Relaxed surfaces of FeIr3 (Pm-3m)

Miller indices refer to the conventional cell with roughly a = 3.8 Å. A slab's termination, or an adsorbate's site, needn't be the most stable one. Unless it was free, the lattice is the bulk crystal's, which may come from another functional.

A (111) slab (10 Fe and 30 Ir atoms), relaxed in r2SCAN:
40
Lattice="5.399 0 0 0 9.2933 0 0 0 23.1089" pbc="T T F"
Ir 0 1.477 7.205
Fe 2.7 1.522 7.226
Ir 1.363 3.855 7.212
Ir 4.036 3.855 7.212
Ir 2.7 6.124 7.205
Fe 0 6.169 7.226
Ir 1.336 8.502 7.212
Ir 4.063 8.502 7.212
Ir 0 4.6 9.348
Ir 2.7 9.246 9.348
Ir 1.354 2.262 9.351
Ir 4.045 2.262 9.351
Fe 2.7 4.609 9.362
Ir 1.346 6.909 9.351
Ir 4.054 6.909 9.351
Fe 0 9.255 9.362
Ir 1.35 0.697 11.554
Ir 4.049 0.697 11.554
Fe 0 3.02 11.554
Ir 2.7 3.02 11.554
Ir 1.35 5.343 11.554
Ir 4.049 5.343 11.554
Ir 0 7.667 11.554
Fe 2.7 7.667 11.554
Fe 2.7 1.432 13.747
Fe 0 6.078 13.747
Ir 0 1.441 13.761
Ir 1.354 3.778 13.758
Ir 4.045 3.778 13.758
Ir 2.7 6.087 13.761
Ir 1.346 8.425 13.758
Ir 4.054 8.425 13.758
Ir 1.363 2.185 15.897
Ir 4.036 2.185 15.897
Fe 2.7 4.518 15.882
Ir 0 4.563 15.904
Ir 1.336 6.832 15.897
Ir 4.063 6.832 15.897
Fe 0 9.165 15.882
Ir 2.7 9.209 15.904

A (110) slab (8 Fe and 24 Ir atoms), relaxed in r2SCAN:
32
Lattice="5.399 0 0 0 7.5641 0 0 0 25.118" pbc="T T F"
Ir 1.387 1.891 7.332
Ir 4.012 1.891 7.332
Ir 0 0.026 8.587
Fe 2.7 0.039 8.606
Fe 2.7 3.743 8.605
Ir 0 3.756 8.587
Ir 1.354 5.673 9.723
Ir 4.045 5.673 9.723
Ir 1.34 1.891 9.929
Ir 4.059 1.891 9.929
Fe 0 3.812 11.209
Ir 2.7 3.794 11.223
Fe 0 7.534 11.209
Ir 2.7 7.552 11.223
Ir 1.346 5.673 12.527
Ir 4.053 5.673 12.527
Ir 1.353 1.891 12.591
Ir 4.046 1.891 12.591
Ir 0 0.012 13.895
Fe 2.7 0.03 13.909
Ir 0 3.77 13.895
Fe 2.7 3.752 13.909
Ir 1.36 5.673 15.19
Ir 4.039 5.673 15.19
Ir 1.346 1.891 15.395
Ir 4.053 1.891 15.395
Fe 0 3.821 16.513
Ir 2.7 3.808 16.531
Fe 0 7.525 16.512
Ir 2.7 7.538 16.531
Ir 1.313 5.673 17.786
Ir 4.086 5.673 17.786

A (221) slab (20 Fe and 60 Ir atoms), relaxed in r2SCAN:
80
Lattice="5.399 0 0 0 16.0627 0 0 0 27.0322" pbc="T T F"
Ir 1.402 1.207 7.291
Ir 3.997 1.207 7.291
Fe 0 7.062 7.931
Ir 2.7 7.069 7.905
Ir 0 15.109 7.876
Fe 2.7 15.113 7.903
Ir 1.382 4.927 8.469
Ir 4.017 4.927 8.469
Ir 1.334 12.957 8.498
Ir 4.065 12.957 8.498
Ir 0 2.732 8.879
Fe 2.7 2.67 9.05
Fe 0 10.723 9.132
Ir 2.7 10.712 9.127
Ir 1.359 8.505 9.611
Ir 4.04 8.505 9.611
Ir 1.338 0.421 9.746
Ir 4.061 0.421 9.746
Ir 0 6.214 10.336
Fe 2.7 6.227 10.344
Fe 0 14.252 10.384
Ir 2.7 14.256 10.373
Ir 1.344 3.949 10.954
Ir 4.055 3.949 10.954
Ir 1.345 12.012 10.983
Ir 4.054 12.012 10.983
Ir 2.7 1.742 11.602
Fe 0 1.754 11.621
Ir 0 9.775 11.595
Fe 2.7 9.793 11.602
Ir 1.354 7.547 12.188
Ir 4.045 7.547 12.188
Ir 1.354 15.576 12.28
Ir 4.045 15.576 12.28
Fe 0 5.306 12.88
Ir 2.7 5.295 12.851
Ir 0 13.338 12.894
Fe 2.7 13.346 12.924
Ir 1.35 3.075 13.516
Ir 4.049 3.075 13.516
Ir 1.35 11.106 13.516
Ir 4.049 11.106 13.516
Fe 0 8.865 14.109
Ir 2.7 8.874 14.139
Fe 2.7 0.843 14.153
Ir 0 0.854 14.181
Ir 1.345 6.636 14.752
Ir 4.054 6.636 14.752
Ir 1.345 14.664 14.844
Ir 4.054 14.664 14.844
Ir 0 4.408 15.43
Fe 2.7 4.395 15.412
Fe 0 12.419 15.431
Ir 2.7 12.437 15.437
Ir 1.354 10.2 16.049
Ir 4.045 10.2 16.049
Ir 1.356 2.2 16.078
Ir 4.043 2.2 16.078
Fe 2.7 7.959 16.648
Ir 0 7.955 16.659
Fe 0 15.985 16.688
Ir 2.7 15.998 16.697
Ir 1.361 5.728 17.286
Ir 4.038 5.728 17.286
Ir 1.341 13.707 17.421
Ir 4.058 13.707 17.421
Ir 0 11.5 17.905
Fe 2.7 11.488 17.901
Fe 0 3.479 17.983
Ir 2.7 3.417 18.153
Ir 1.365 9.255 18.534
Ir 4.034 9.255 18.534
Ir 1.317 1.222 18.563
Ir 4.082 1.222 18.563
Fe 0 7.099 19.13
Ir 0 15.143 19.127
Fe 2.7 15.15 19.101
Ir 2.7 7.103 19.156
Ir 1.298 4.942 19.742
Ir 4.101 4.942 19.742

A (211) slab (14 Fe and 42 Ir atoms), relaxed in r2SCAN with the first 24 atoms held:
56
Lattice="8.4729 0 0 -1.7202 8.3615 0 0 0 24.4347" pbc="T T F"
Fe 1.656 2.084 10.272
Ir 3.344 4.174 10.272
Fe 5.033 6.265 10.272
Ir 6.721 8.355 10.272
Ir 5.893 0.341 11.05
Ir 7.581 2.431 11.05
Ir 0.796 4.521 11.05
Ir 2.484 6.612 11.05
Ir 3.344 0.688 11.828
Fe 5.033 2.778 11.828
Ir 6.721 4.869 11.828
Fe -0.064 6.959 11.828
Ir 0.796 1.035 12.606
Ir 2.484 3.126 12.606
Ir 4.173 5.216 12.606
Ir 5.861 7.306 12.606
Ir 6.721 1.383 13.384
Fe -0.064 3.473 13.384
Ir 1.624 5.563 13.384
Fe 3.312 7.654 13.384
Ir 4.173 1.73 14.162
Ir 5.861 3.82 14.162
Ir -0.924 5.911 14.162
Ir 0.764 8.001 14.162
Fe 3.37 0.712 7.341
Ir 5.003 2.82 7.264
Fe 6.746 4.893 7.341
Ir -0.094 7.001 7.264
Ir 0.857 1.054 7.996
Ir 2.495 3.114 8.007
Ir 4.233 5.235 7.996
Ir 5.871 7.295 8.007
Ir 0.012 3.454 8.649
Ir 3.388 7.635 8.649
Fe 6.749 1.404 8.674
Fe 1.652 5.585 8.674
Ir 4.214 1.717 9.507
Ir 5.919 3.81 9.496
Ir -0.882 5.897 9.507
Ir 0.823 7.991 9.496
Ir 1.62 2.083 14.92
Fe 3.277 4.173 14.911
Ir 4.996 6.264 14.92
Fe 6.654 8.354 14.911
Ir 5.852 0.322 15.762
Ir 7.548 2.423 15.772
Ir 0.755 4.502 15.762
Ir 2.451 6.604 15.772
Fe 3.31 0.689 16.4
Ir 4.976 2.797 16.426
Fe 6.686 4.869 16.4
Ir -0.12 6.978 16.426
Ir 0.797 1.007 17.141
Ir 4.174 5.188 17.141
Ir 2.508 3.07 17.151
Ir 5.885 7.25 17.151
